Relaxed structures from a DFT study of an O vacancy near the interface of amorphous Al2O3 on amorphous InGaZn4O7

They can include metastable forms and reference structures, such as a clean host or a free molecule. Learned potentials proposed many of the starting structures, and made any amorphous part.

A periodic cell (Al52Ga11In11O154Zn44, charge +1, net moment 1 μB), relaxed in HSE06:
272
Lattice="11 0 0 0 11 0 0 0 25.5228" pbc="T T T"
Al 3.596 1.328 0.018
Zn 3.548 4.399 0.036
O 5.556 3.98 0.145
Zn 0.539 1.345 0.205
Al 10.623 4.588 0.317
Zn 2.2 6.961 0.349
O 8.492 7.628 0.26
Zn 5.037 8.596 0.339
Zn 10.484 7.89 0.398
Ga 6.64 0.472 0.468
In 7.317 5.688 0.505
O 6.982 9.694 0.552
O 3.16 8.822 0.754
Zn 8.588 2.307 1.372
O 2.931 5.599 1.423
O 5.956 7.136 1.399
O 3.946 1.859 1.673
O 10.407 1.587 1.843
O 7.737 4.062 1.998
O 6.867 1.382 2.051
O 10.748 4.522 2.129
O 0.804 7.591 2.09
In 7.69 8.438 2.104
In 5.67 3.173 2.292
Zn 4.393 6.498 2.403
Zn 1.316 5.705 2.597
Zn 2.314 8.915 2.588
Zn 10.712 10.913 2.813
O 9.507 9.39 2.926
Ga 3.047 0.966 3.043
O 1.668 10.707 3
Zn 0.328 2.782 3.186
O 8.467 6.809 3.207
O 4.731 4.805 3.306
In 8.985 4.725 3.577
Zn 10.505 7.758 3.572
O 3.72 7.918 3.592
O 6.929 9.607 3.608
O 4.407 0.016 3.812
Zn 6.347 0.639 3.818
O 2.169 2.455 3.792
O 5.662 2.499 4.344
Zn 5.213 8.988 4.371
O 1.861 5.481 4.482
Ga 8.63 10.002 4.578
O 10.218 3.372 4.719
In 3.296 3.906 4.736
O 10.28 0.127 4.803
Zn 5.692 5.611 4.79
O 0.89 8.422 4.876
O 7.547 4.957 5.129
O 10.007 6.306 5.113
Ga 8.077 6.915 5.108
Zn 2.546 7.325 5.08
O 7.701 0.422 5.327
O 6.259 7.336 5.325
Zn 1.018 10.358 5.286
Zn 4.326 0.523 5.689
O 8.815 8.556 5.782
Zn 9.441 1.524 5.937
In 0.285 4.86 5.882
O 4.657 4.564 6.114
O 2.469 0.314 6.171
In 6.497 3.205 6.167
O 5.146 9.765 6.174
In 10.713 8.009 6.621
O 1.824 3.662 6.693
O 3.3 7.776 6.804
Zn 6.667 10.86 6.905
O 5.381 1.495 7.019
Zn 1.564 1.722 7.033
Zn 5.354 8.074 7.057
O 8.142 2.327 7.172
O 0.701 6.32 7.433
O 0.787 9.598 7.396
Zn 2.853 9.651 7.389
O 10.738 1.586 7.578
Zn 4.785 5.117 7.988
O 9.163 4.939 8.134
O 6.359 4.062 8.233
Zn 2.443 6.875 8.257
Zn 9.677 3.066 8.368
O 5.757 6.786 8.409
O 6.905 9.828 8.495
Zn 4.253 1.2 8.568
Ga 2.04 3.891 8.559
Zn 0.122 10.941 8.622
Zn 7.466 5.637 8.669
Zn 6.994 2.335 8.808
O 2.6 2.171 8.901
O 3.893 10.324 8.882
Zn 10.538 5.832 9.038
In 8.513 8.663 8.954
O 3.212 5.172 9.112
O 0.489 4.079 9.49
O 9.613 10.27 9.714
O 5.693 1.434 9.943
O 2.485 7.758 9.918
O 8.646 2.26 10.06
Zn 5.841 10.316 10.113
O 1.273 0.001 10.223
O 7.725 7.124 10.176
Zn 5.69 7.337 10.289
O 10.605 7.101 10.433
In 2.961 9.667 10.657
Ga 8.689 0.511 10.789
In 2.17 1.732 10.988
Zn 3.559 5.145 11.215
Ga 1.251 7.309 11.172
O 4.912 8.888 11.183
Ga 5.387 2.446 11.429
Ga 8.378 3.497 11.432
O 6.605 3.866 11.411
Zn 0.457 4.422 11.433
Zn 10.883 10.037 11.384
O 7.266 10.628 11.424
O 3.722 3.216 11.517
O 9.554 4.854 11.703
Zn 9.004 7.066 11.67
O 3.538 0.36 11.823
O 5.054 6.212 11.85
O 9.944 0.561 12.105
O 1.798 5.768 12.095
O 1.296 8.898 12.077
O 0.81 2.698 12.23
O 9.445 8.746 12.624
Zn 6.468 5.319 12.8
Zn 4.792 7.897 12.925
O 8.454 2.522 13.026
Zn 7.804 9.7 13.021
O 5.619 1.64 13.178
Ga 10.264 2.013 13.204
Al 4.126 0.527 13.447
O 8.048 6.285 13.523
Zn 9.717 5.341 13.711
Zn 0.053 8.624 13.68
O 3.072 7.534 13.863
Al 2.058 6.075 14.038
Zn 4.325 3.247 14.109
O 6.405 8.373 14.066
Ga 7.065 2.377 14.216
Zn 1.629 2.678 14.18
O 2.757 4.423 14.249
O 0.244 6.688 14.181
O 6.208 4.079 14.349
O 4.256 9.971 14.332
O 3.216 1.635 14.351
O 10.495 3.754 14.361
O 0.227 1.267 14.506
O 7.231 10.696 14.626
Al 7.606 7.332 14.93
Al 2.886 8.908 14.946
O 1.268 9.631 14.869
Al 5.824 9.773 15.243
Al 0.384 10.989 15.61
O 7.783 1.888 15.842
O 9.088 7.816 15.806
Al 8.132 0.183 16.033
O 4.339 5.695 16.005
O 1.812 6.023 15.955
Al 0.172 6.73 16.017
O 9.716 10.419 15.979
Al 10.747 3.78 16.087
Al 2.959 4.447 16.147
Al 5.896 4.795 16.062
O 4.611 3.25 16.172
O 6.816 6.393 16.168
O 1.481 3.267 16.252
O 5.333 0.163 16.555
O 10.106 5.426 16.557
O 3.192 8.396 16.594
O 6.391 8.905 16.682
O 7.383 4.178 16.991
Al 9.731 8.951 16.973
O 0.891 0.539 17.116
Al 4.841 1.781 17.122
O 0.334 8.188 17.061
O 9.839 2.902 17.242
Al 3.507 6.502 17.397
Al 1.611 2.01 17.531
Al 8.57 5.359 17.532
Al 7.948 2.565 17.559
Al 6.418 7.451 17.762
Al 1.92 8.642 17.825
O 7.724 10.986 17.759
O 3.277 1.531 17.933
O 3.047 4.739 17.919
Al 6.067 10.236 17.972
O 6.162 2.339 18.227
O 5.027 6.54 18.408
O 7.781 6.594 18.53
O 2.411 7.188 18.622
O 9.473 9.417 18.668
O 2.213 10.018 18.842
O 1.085 2.948 18.922
O 5.944 8.806 19.05
O 8.792 1.89 19.084
Al 10.196 3.068 19.096
O 9.163 4.571 19.092
Al 8.926 0.127 19.246
Al 3.308 0.337 19.243
O 5.067 0.12 19.319
Al 2.489 4.191 19.468
Al 5.712 3.098 19.732
O 3.911 3.104 20.082
O 6.432 4.693 20.053
O 1.115 5.28 20.071
Al 8.163 5.62 20.13
Al 5.17 5.931 20.056
O 0.71 8.397 20.15
Al 9.985 8.504 20.068
O 10.656 0.227 20.264
Al 2.002 6.949 20.324
Al 1.169 10.13 20.415
O 9.29 7.004 20.453
Al 5.004 8.648 20.541
O 3.551 5.575 20.618
O 7.739 10.794 20.564
O 2.423 0.418 20.786
Al 6.084 0.335 20.85
O 10.515 3.002 20.938
O 3.282 8.331 20.967
O 5.853 2.052 21.147
O 5.828 7.166 21.16
Al 0.559 4.329 21.414
O 5.276 9.975 21.649
Al 10.727 1.4 21.667
O 9.501 9.171 21.659
Al 4.179 2.609 21.82
O 2.177 3.734 22.037
O 8.373 5.52 21.995
O 1.808 6.622 22.125
Al 9.006 7.269 22.181
Al 8.375 10.455 22.238
O 0.926 10.063 22.362
O 9.224 1.085 22.53
Al 3.254 5.327 22.485
Al 2.318 0.308 22.581
Al 2.945 8.057 22.73
O 3.922 1.136 22.778
O 4.662 4.053 22.778
O 1.042 1.611 22.94
O 6.815 0.301 22.989
O 10.777 4.777 22.958
Al 5.933 7.22 23.026
O 7.615 7.888 23.019
O 4.178 6.818 23.134
Al 8.944 4.552 23.305
O 10.407 7.465 23.272
O 7.531 3.352 23.358
Al 10.588 9.285 23.357
Al 5.041 10.551 23.37
Al 7.88 1.637 23.522
O 3.235 9.828 23.476
Al 0.799 6.336 23.639
Al 1.625 3.263 23.775
Al 6.001 4.175 23.907
O 8.927 9.889 23.912
O 2.257 5.083 24.073
O 6.477 5.841 24.083
O 5.731 8.837 24.074
O 1.905 7.852 24.201
Al 7.673 8.821 24.566
O 3.01 2.741 24.765
Al 2.085 9.557 24.98
O 5.03 0.393 25.071
O 0.381 3.173 25.122
O 9.017 4.731 25.088
O 0.264 9.511 25.073
O 8.008 1.457 25.242
O 0.309 6.138 25.409
O 2.143 0.312 25.471

A periodic cell (Al52Ga11In11O154Zn44), relaxed in HSE06:
272
Lattice="11 0 0 0 11 0 0 0 25.5228" pbc="T T T"
Al 3.583 1.328 0.011
Zn 3.52 4.398 0.067
Zn 0.529 1.347 0.221
O 5.525 3.978 0.161
O 8.481 7.629 0.247
Al 10.612 4.585 0.321
Zn 5.003 8.569 0.309
Zn 2.165 6.97 0.378
Ga 6.621 0.461 0.458
Zn 10.467 7.903 0.479
O 6.97 9.688 0.528
In 7.311 5.697 0.571
O 3.136 8.826 0.745
Zn 8.577 2.273 1.369
O 2.889 5.598 1.44
O 5.877 7.133 1.36
O 3.928 1.846 1.667
O 10.393 1.558 1.841
O 6.848 1.36 2.037
O 7.719 4.001 1.987
O 10.741 4.485 2.122
O 0.785 7.602 2.134
In 7.655 8.435 2.086
In 5.65 3.152 2.309
Zn 4.362 6.484 2.428
Zn 1.266 5.705 2.627
Zn 2.323 8.915 2.589
Zn 10.726 10.874 2.808
O 9.507 9.345 2.869
O 1.67 10.702 2.933
Ga 3.034 0.959 3.05
O 8.18 6.68 3.069
Zn 0.308 2.752 3.203
O 4.689 4.777 3.319
In 8.966 4.678 3.559
O 3.678 7.909 3.615
O 6.9 9.618 3.578
Zn 10.54 7.803 3.699
O 4.402 0.002 3.797
Zn 6.353 0.618 3.808
O 2.159 2.455 3.784
O 5.685 2.464 4.348
Zn 5.184 8.99 4.372
O 1.83 5.49 4.498
Ga 8.621 9.987 4.528
O 10.19 3.3 4.742
O 10.284 0.096 4.781
In 3.231 3.92 4.776
Zn 5.653 5.585 4.8
O 9.964 6.172 4.813
Ga 8.021 6.883 4.975
O 0.829 8.406 5.048
O 7.511 4.929 5.13
Zn 2.487 7.334 5.125
O 7.715 0.396 5.319
O 6.213 7.327 5.29
Zn 0.984 10.345 5.411
O 8.867 8.458 5.542
Zn 4.368 0.573 5.662
Zn 9.454 1.538 5.894
In 0.208 4.896 5.887
O 2.506 0.369 6.118
O 4.642 4.527 6.135
In 6.514 3.202 6.165
O 5.137 9.779 6.184
O 1.79 3.681 6.679
O 3.335 7.778 6.809
In 10.617 8.129 6.882
Zn 6.686 10.858 6.917
O 5.407 1.503 7.027
Zn 1.571 1.732 7.011
Zn 5.373 8.056 7.029
O 8.152 2.301 7.168
O 0.716 6.338 7.396
O 0.906 9.692 7.435
Zn 2.954 9.688 7.354
O 10.753 1.583 7.566
O 9.236 4.934 8.028
Zn 4.822 5.12 8
O 6.413 4.081 8.235
Zn 2.451 6.891 8.247
Zn 9.689 3.056 8.338
O 5.796 6.788 8.389
Ga 2.047 3.908 8.537
O 6.976 9.842 8.505
Zn 4.271 1.223 8.567
Zn 7.538 5.662 8.615
Zn 0.146 10.977 8.661
Zn 7.017 2.337 8.805
In 8.625 8.637 8.805
O 2.62 2.193 8.9
O 3.946 10.346 8.889
Zn 10.568 5.835 9.008
O 3.23 5.178 9.106
O 0.509 4.083 9.493
O 9.644 10.277 9.751
O 5.711 1.451 9.938
O 2.508 7.771 9.916
O 8.672 2.261 10.061
O 7.773 7.131 10.131
Zn 5.895 10.309 10.093
O 1.309 0.027 10.255
Zn 5.769 7.353 10.273
O 10.663 7.021 10.474
In 2.996 9.684 10.641
Ga 8.705 0.503 10.792
In 2.2 1.76 10.994
Zn 3.592 5.153 11.193
Ga 1.297 7.31 11.185
O 4.943 8.888 11.172
Ga 5.409 2.433 11.437
Ga 8.393 3.486 11.434
O 6.621 3.855 11.429
Zn 0.469 4.447 11.424
Zn 10.908 10.054 11.384
O 3.752 3.227 11.548
O 7.254 10.692 11.463
Zn 9.023 7.095 11.625
O 9.562 4.841 11.709
O 3.57 0.374 11.825
O 5.085 6.219 11.835
O 9.947 0.558 12.134
O 1.842 5.767 12.112
O 1.312 8.904 12.082
O 0.824 2.715 12.235
O 9.446 8.737 12.639
Zn 6.491 5.323 12.791
Zn 4.807 7.897 12.905
O 8.47 2.534 13.046
Zn 7.817 9.716 13.017
O 5.629 1.648 13.2
Ga 10.28 2.02 13.205
Al 4.137 0.535 13.454
O 8.055 6.285 13.533
Zn 9.729 5.352 13.693
Zn 0.064 8.623 13.672
O 3.094 7.539 13.871
Al 2.08 6.078 14.041
Zn 4.331 3.253 14.088
O 6.404 8.372 14.073
Ga 7.076 2.391 14.223
Zn 1.636 2.693 14.18
O 0.268 6.692 14.195
O 2.768 4.427 14.269
O 4.261 9.98 14.339
O 3.218 1.641 14.354
O 10.514 3.776 14.368
O 6.213 4.088 14.354
O 0.232 1.289 14.525
O 7.24 10.687 14.639
Al 7.61 7.333 14.927
Al 2.894 8.915 14.946
O 1.275 9.638 14.868
Al 5.829 9.768 15.243
Al 0.393 10.996 15.61
O 9.079 7.827 15.816
O 7.785 1.89 15.851
Al 8.137 0.186 16.039
O 4.35 5.696 16.018
O 1.838 6.032 15.976
Al 0.195 6.73 16.026
O 9.725 10.429 15.987
Al 10.756 3.79 16.092
Al 5.903 4.8 16.059
O 4.611 3.25 16.173
Al 2.979 4.436 16.158
O 6.827 6.396 16.178
O 1.488 3.273 16.264
O 5.334 0.168 16.561
O 10.117 5.438 16.572
O 3.192 8.406 16.598
O 6.37 8.904 16.692
O 7.388 4.183 16.989
Al 9.736 8.957 16.973
O 0.902 0.537 17.12
Al 4.842 1.783 17.125
O 0.339 8.195 17.062
O 9.845 2.908 17.244
Al 3.493 6.502 17.396
Al 1.613 2.013 17.537
Al 8.566 5.375 17.529
Al 7.953 2.574 17.561
Al 6.409 7.454 17.768
Al 1.923 8.651 17.828
O 7.724 10.977 17.762
O 3.28 1.535 17.942
O 3.054 4.733 17.933
Al 6.062 10.239 17.978
O 6.164 2.345 18.228
O 5.014 6.551 18.416
O 7.77 6.597 18.54
O 2.401 7.191 18.625
O 9.478 9.416 18.67
O 1.085 2.946 18.93
O 2.214 10.02 18.853
O 8.796 1.888 19.078
Al 10.196 3.074 19.096
O 9.151 4.57 19.088
O 5.943 8.81 19.06
Al 8.925 0.125 19.246
O 5.068 0.129 19.324
Al 3.307 0.342 19.255
Al 2.485 4.192 19.484
Al 5.706 3.096 19.734
O 3.907 3.098 20.096
O 6.422 4.691 20.05
O 1.103 5.284 20.07
Al 8.154 5.619 20.131
Al 5.158 5.929 20.059
Al 9.983 8.498 20.069
O 0.707 8.401 20.157
O 10.652 0.232 20.267
Al 1.994 6.95 20.328
Al 1.162 10.133 20.425
O 9.297 6.994 20.452
Al 4.998 8.641 20.546
O 3.539 5.568 20.622
O 7.736 10.796 20.561
O 2.417 0.414 20.797
Al 6.085 0.334 20.864
O 10.507 3.012 20.936
O 3.277 8.319 20.971
O 5.858 2.056 21.152
O 5.819 7.158 21.165
Al 0.54 4.346 21.423
O 5.262 9.974 21.644
Al 10.718 1.411 21.667
O 9.49 9.168 21.651
Al 4.191 2.608 21.832
O 2.157 3.748 22.04
O 8.355 5.524 21.994
O 1.797 6.618 22.129
Al 8.999 7.271 22.177
Al 8.374 10.456 22.235
O 0.909 10.067 22.374
O 9.211 1.093 22.524
Al 3.238 5.321 22.496
Al 2.305 0.311 22.595
Al 2.938 8.048 22.736
O 3.915 1.134 22.778
O 4.655 4.054 22.79
O 1.032 1.62 22.93
O 6.804 0.302 22.97
O 10.751 4.789 22.964
Al 5.929 7.208 23.035
O 7.606 7.89 23.01
O 4.171 6.807 23.139
Al 8.912 4.572 23.326
O 10.398 7.465 23.263
O 7.511 3.358 23.368
Al 10.579 9.277 23.373
Al 5.027 10.539 23.367
Al 7.863 1.642 23.514
O 3.225 9.818 23.467
Al 0.784 6.341 23.654
Al 1.613 3.266 23.778
Al 5.985 4.185 23.939
O 8.919 9.89 23.904
O 2.236 5.083 24.082
O 6.483 5.844 24.108
O 5.715 8.834 24.057
O 1.895 7.847 24.203
Al 7.67 8.814 24.561
O 3.001 2.747 24.764
Al 2.066 9.554 24.975
O 5.014 0.388 25.058
O 0.364 3.171 25.114
O 9 4.739 25.105
O 0.249 9.497 25.087
O 7.991 1.443 25.228
O 2.126 0.319 25.417
O 0.287 6.149 25.425

A periodic cell (Al52Ga11In11O154Zn44), relaxed in HSE06:
272
Lattice="11 0 0 0 11 0 0 0 25.5228" pbc="T T T"
Al 3.596 1.317 0.002
Zn 3.549 4.373 0.073
Zn 0.537 1.33 0.21
O 5.543 3.955 0.157
Al 10.625 4.588 0.315
Zn 2.253 6.907 0.268
O 8.502 7.632 0.264
Zn 5.024 8.577 0.314
Ga 6.632 0.459 0.474
Zn 10.501 7.899 0.501
O 6.983 9.686 0.539
In 7.337 5.708 0.565
O 3.145 8.792 0.724
Zn 8.597 2.265 1.38
O 2.913 5.595 1.428
O 5.902 7.139 1.367
O 3.951 1.821 1.663
O 10.405 1.539 1.834
O 7.743 4.005 1.987
O 6.868 1.348 2.064
O 10.754 4.487 2.115
In 7.672 8.444 2.101
O 0.753 7.603 2.169
In 5.681 3.146 2.282
Zn 4.375 6.497 2.417
Zn 1.276 5.725 2.584
Zn 2.307 8.888 2.553
Zn 10.743 10.866 2.837
O 9.501 9.357 2.902
O 1.68 10.684 2.87
Ga 3.042 0.926 3.034
O 8.205 6.694 3.102
Zn 0.322 2.744 3.162
O 4.73 4.782 3.273
In 8.973 4.68 3.574
O 3.672 7.909 3.607
O 6.894 9.62 3.595
Zn 10.515 7.79 3.729
Zn 6.328 0.631 3.849
O 2.164 2.423 3.761
O 4.395 10.997 3.836
O 5.651 2.493 4.339
O 1.896 5.465 4.449
Zn 5.19 8.965 4.383
Ga 8.606 9.993 4.552
O 10.216 3.284 4.71
In 3.303 3.861 4.692
O 10.268 0.091 4.81
Zn 5.664 5.572 4.781
O 9.973 6.141 4.862
Ga 7.996 6.879 4.998
Zn 2.493 7.34 5.108
O 0.788 8.338 5.116
O 7.522 4.932 5.154
O 6.187 7.311 5.319
O 7.692 0.39 5.373
Zn 0.891 10.266 5.523
O 8.845 8.45 5.553
Zn 4.3 0.469 5.72
In 0.327 4.845 5.772
Zn 9.447 1.548 5.92
O 4.615 4.541 6.093
O 2.446 0.263 6.176
In 6.476 3.19 6.176
O 5.11 9.706 6.206
O 1.803 3.617 6.67
O 3.25 7.71 6.849
In 10.517 8.025 6.935
Zn 6.649 10.777 6.94
O 5.406 1.446 7.007
Zn 1.573 1.674 7.059
Zn 5.313 8.001 7.075
O 8.217 2.453 7.152
Zn 2.867 9.61 7.447
O 0.501 6.153 7.477
O 0.816 9.586 7.507
O 10.745 1.507 7.596
Zn 4.706 5.109 7.959
O 6.265 4.022 8.206
Zn 2.293 6.834 8.257
Zn 9.732 2.887 8.531
Ga 2.009 3.862 8.533
O 5.679 6.753 8.475
O 6.922 9.784 8.539
Zn 4.292 1.205 8.582
Zn 0.083 10.902 8.722
Zn 7.047 2.341 8.793
O 2.625 2.162 8.893
In 8.568 8.578 8.912
O 3.903 10.334 8.912
Zn 7.256 5.571 8.973
O 3.141 5.168 9.102
Zn 10.42 5.687 9.135
O 8.86 4.561 9.265
O 0.48 3.977 9.513
O 9.591 10.222 9.825
O 5.731 1.448 9.936
O 2.45 7.779 9.886
O 8.633 2.109 10.092
Zn 5.849 10.303 10.13
O 1.262 0.034 10.293
O 7.662 7.178 10.273
Zn 5.656 7.401 10.332
O 10.611 7.091 10.406
In 2.938 9.681 10.677
Ga 8.642 0.444 10.9
In 2.214 1.759 10.998
Ga 8.49 3.699 11.126
Zn 3.568 5.164 11.201
Ga 1.239 7.315 11.159
O 4.856 8.907 11.23
O 6.669 3.949 11.321
Ga 5.47 2.509 11.396
Zn 10.874 10.05 11.45
O 3.777 3.243 11.514
Zn 0.506 4.436 11.481
O 7.195 10.594 11.515
Zn 9.032 7.056 11.679
O 3.563 0.378 11.819
O 9.66 4.942 11.825
O 5.047 6.217 11.875
O 1.828 5.794 12.106
O 1.295 8.888 12.092
O 9.88 0.501 12.246
O 0.819 2.689 12.234
O 9.452 8.699 12.685
Zn 6.516 5.335 12.768
O 8.488 2.674 12.905
Zn 4.785 7.891 12.953
O 5.666 1.697 13.149
Zn 7.807 9.643 13.059
Ga 10.235 2.053 13.193
Al 4.18 0.563 13.425
O 8.039 6.285 13.583
Zn 0.068 8.609 13.711
Zn 9.706 5.347 13.773
O 3.076 7.557 13.9
Ga 7.15 2.461 14.133
Zn 4.347 3.277 14.067
Al 2.081 6.092 14.062
O 6.374 8.353 14.107
Zn 1.633 2.681 14.186
O 0.285 6.691 14.248
O 3.247 1.665 14.322
O 6.216 4.111 14.336
O 2.764 4.438 14.27
O 4.264 10.008 14.334
O 10.53 3.779 14.397
O 0.209 1.319 14.52
O 7.231 10.662 14.645
Al 2.893 8.954 14.949
O 1.273 9.666 14.865
Al 7.592 7.334 14.963
Al 5.815 9.772 15.259
Al 0.385 0.021 15.597
O 7.812 1.909 15.786
O 9.051 7.84 15.85
Al 8.144 0.202 16.007
O 4.367 5.699 16.025
O 1.873 6.038 16.02
O 9.729 10.439 15.981
Al 10.77 3.784 16.111
Al 5.914 4.794 16.055
Al 0.229 6.719 16.07
O 4.616 3.256 16.165
Al 3.002 4.428 16.164
O 6.839 6.387 16.221
O 1.505 3.274 16.277
O 5.332 0.17 16.566
O 10.13 5.437 16.598
O 3.196 8.439 16.598
O 6.356 8.904 16.707
O 7.402 4.171 16.98
Al 9.739 8.972 16.973
O 0.913 0.539 17.111
Al 4.844 1.788 17.112
O 0.342 8.207 17.069
O 9.857 2.891 17.251
Al 3.487 6.502 17.391
Al 1.619 2.011 17.544
Al 7.964 2.559 17.537
Al 8.554 5.387 17.527
O 7.733 0.009 17.74
Al 6.41 7.462 17.788
Al 1.93 8.669 17.826
O 3.288 1.54 17.945
O 3.08 4.727 17.944
Al 6.075 10.248 17.978
O 6.168 2.343 18.215
O 5 6.583 18.433
O 7.763 6.595 18.564
O 2.394 7.199 18.617
O 9.479 9.43 18.672
O 1.09 2.943 18.94
O 2.216 10.032 18.861
O 8.791 1.898 19.086
Al 10.194 3.078 19.1
O 9.157 4.576 19.087
O 5.981 8.826 19.079
Al 8.93 0.137 19.241
O 5.075 0.131 19.329
Al 3.316 0.35 19.26
Al 2.496 4.186 19.486
Al 5.715 3.091 19.725
O 6.422 4.688 20.049
O 3.915 3.088 20.104
O 1.112 5.284 20.065
Al 8.161 5.619 20.131
Al 5.163 5.928 20.06
Al 9.988 8.505 20.068
O 0.712 8.409 20.166
O 10.661 0.24 20.274
Al 1.997 6.951 20.32
Al 1.169 10.14 20.43
O 9.312 6.995 20.454
Al 5.016 8.639 20.546
O 3.547 5.563 20.627
O 7.749 10.804 20.562
O 2.43 0.416 20.807
Al 6.095 0.332 20.86
O 10.508 3.019 20.944
O 3.291 8.318 20.961
O 5.873 2.054 21.15
O 5.827 7.155 21.173
Al 0.548 4.351 21.42
O 5.277 9.972 21.647
Al 10.727 1.417 21.671
O 9.492 9.17 21.654
Al 4.216 2.601 21.834
O 8.358 5.526 21.994
O 2.158 3.758 22.05
O 1.803 6.615 22.122
Al 9.004 7.276 22.174
Al 8.385 10.464 22.236
O 0.918 10.07 22.384
O 9.224 1.097 22.535
Al 3.246 5.322 22.494
Al 2.317 0.313 22.603
Al 2.947 8.053 22.72
O 3.93 1.135 22.79
O 4.665 4.051 22.795
O 1.043 1.623 22.935
O 6.816 0.303 22.976
O 10.76 4.798 22.963
Al 5.936 7.21 23.04
O 7.617 7.88 23.025
O 4.175 6.813 23.145
Al 8.924 4.572 23.319
O 10.399 7.468 23.264
O 7.525 3.359 23.37
Al 10.586 9.278 23.379
Al 5.044 10.536 23.369
Al 7.873 1.642 23.523
O 3.241 9.814 23.462
Al 0.777 6.344 23.638
Al 1.622 3.265 23.78
Al 5.999 4.181 23.937
O 8.928 9.893 23.909
O 2.254 5.094 24.092
O 6.481 5.843 24.118
O 5.731 8.835 24.062
O 1.888 7.858 24.174
Al 7.687 8.812 24.569
O 3.006 2.741 24.77
Al 2.074 9.547 24.967
O 5.03 0.378 25.065
O 0.372 3.167 25.114
O 9.015 4.748 25.097
O 0.258 9.497 25.094
O 7.991 1.449 25.24
O 2.142 0.312 25.398
O 0.312 6.151 25.424
